Relaxed structures: AuNiSn

Biaxial strain was applied to AuNiSn in the (11-20) plane. Positive strain is tensile. Indices refer to the conventional cell of the ordered crystal (P-62m). The atoms and the rest of the lattice relaxed, so that the only stress is the imposed one.

AuNiSn (P-62m), -0.8% biaxial strain in the (11-20) plane, relaxed in r2SCAN:
{"group": "Amm2", "cell": {"a": 3.177, "b": 12.706, "c": 7.506}, "sites": [["Au", "2b", 0.5, 0, 0.3665], ["Au", "4e", 0.5, 0.1834, 0.8116], ["Ni", "2a", 0, 0, 0.7028], ["Ni", "4d", 0, 0.1488, 0.1536], ["Sn", "2b", 0.5, 0, 0.0014], ["Sn", "4d", 0, 0.1676, 0.4994]]}

AuNiSn (P-62m), -0.8% biaxial strain in the (11-20) plane, relaxed in PBEsol:
{"group": "Amm2", "cell": {"a": 3.111, "b": 12.696, "c": 7.491}, "sites": [["Au", "2b", 0.5, 0, 0.3646], ["Au", "4e", 0.5, 0.1827, 0.8133], ["Ni", "2a", 0, 0, 0.7019], ["Ni", "4d", 0, 0.1493, 0.1532], ["Sn", "2b", 0.5, 0, 0.0012], ["Sn", "4d", 0, 0.1674, 0.4995]]}

AuNiSn (P-62m), +0.8% biaxial strain in the (11-20) plane, relaxed in r2SCAN:
{"group": "Amm2", "cell": {"a": 3.228, "b": 12.911, "c": 7.297}, "sites": [["Au", "2b", 0.5, 0, 0.6282], ["Au", "4e", 0.5, 0.1855, 0.1816], ["Ni", "2a", 0, 0, 0.2991], ["Ni", "4d", 0, 0.1496, 0.8545], ["Sn", "2b", 0.5, 0, 0.0013], ["Sn", "4d", 0, 0.1659, 0.4996]]}

AuNiSn (P-62m), +0.8% biaxial strain in the (11-20) plane, relaxed in PBEsol:
{"group": "Amm2", "cell": {"a": 3.161, "b": 12.9, "c": 7.296}, "sites": [["Au", "2b", 0.5, 0, 0.6303], ["Au", "4e", 0.5, 0.1844, 0.181], ["Ni", "2a", 0, 0, 0.2998], ["Ni", "4d", 0, 0.1499, 0.8537], ["Sn", "2b", 0.5, 0, 0.0011], ["Sn", "4d", 0, 0.1661, 0.4997]]}

AuNiSn (P-62m), +1.6% biaxial strain in the (11-20) plane, relaxed in r2SCAN:
{"group": "Amm2", "cell": {"a": 3.254, "b": 13.014, "c": 7.213}, "sites": [["Au", "2b", 0.5, 0, 0.6261], ["Au", "4e", 0.5, 0.1863, 0.1793], ["Ni", "2a", 0, 0, 0.2995], ["Ni", "4d", 0, 0.15, 0.8574], ["Sn", "2b", 0.5, 0, 0.0025], ["Sn", "4d", 0, 0.1654, 0.4993]]}

AuNiSn (P-62m), +1.6% biaxial strain in the (11-20) plane, relaxed in PBEsol:
{"group": "Amm2", "cell": {"a": 3.186, "b": 13.003, "c": 7.216}, "sites": [["Au", "2b", 0.5, 0, 0.6282], ["Au", "4e", 0.5, 0.1851, 0.1789], ["Ni", "2a", 0, 0, 0.3006], ["Ni", "4d", 0, 0.15, 0.8562], ["Sn", "2b", 0.5, 0, 0.0023], ["Sn", "4d", 0, 0.1656, 0.4994]]}

AuNiSn (P-62m), +1.6% biaxial strain in the (11-20) plane, other dimensions held, relaxed in r2SCAN:
{"group": "Amm2", "cell": {"a": 3.254, "b": 13.014, "c": 7.395}, "sites": [["Au", "2b", 0.5, 0, 0.6295], ["Au", "4e", 0.5, 0.1851, 0.1817], ["Ni", "2a", 0, 0, 0.3001], ["Ni", "4d", 0, 0.1501, 0.8533], ["Sn", "2b", 0.5, 0, 0.0011], ["Sn", "4d", 0, 0.1661, 0.4996]]}

AuNiSn (P-62m), +1.6% biaxial strain in the (11-20) plane, other dimensions held, relaxed in PBEsol:
{"group": "Amm2", "cell": {"a": 3.186, "b": 13.003, "c": 7.389}, "sites": [["Au", "2b", 0.5, 0, 0.6314], ["Au", "4e", 0.5, 0.184, 0.1811], ["Ni", "2a", 0, 0, 0.3005], ["Ni", "4d", 0, 0.1502, 0.8528], ["Sn", "2b", 0.5, 0, 0.0009], ["Sn", "4d", 0, 0.1661, 0.4997]]}
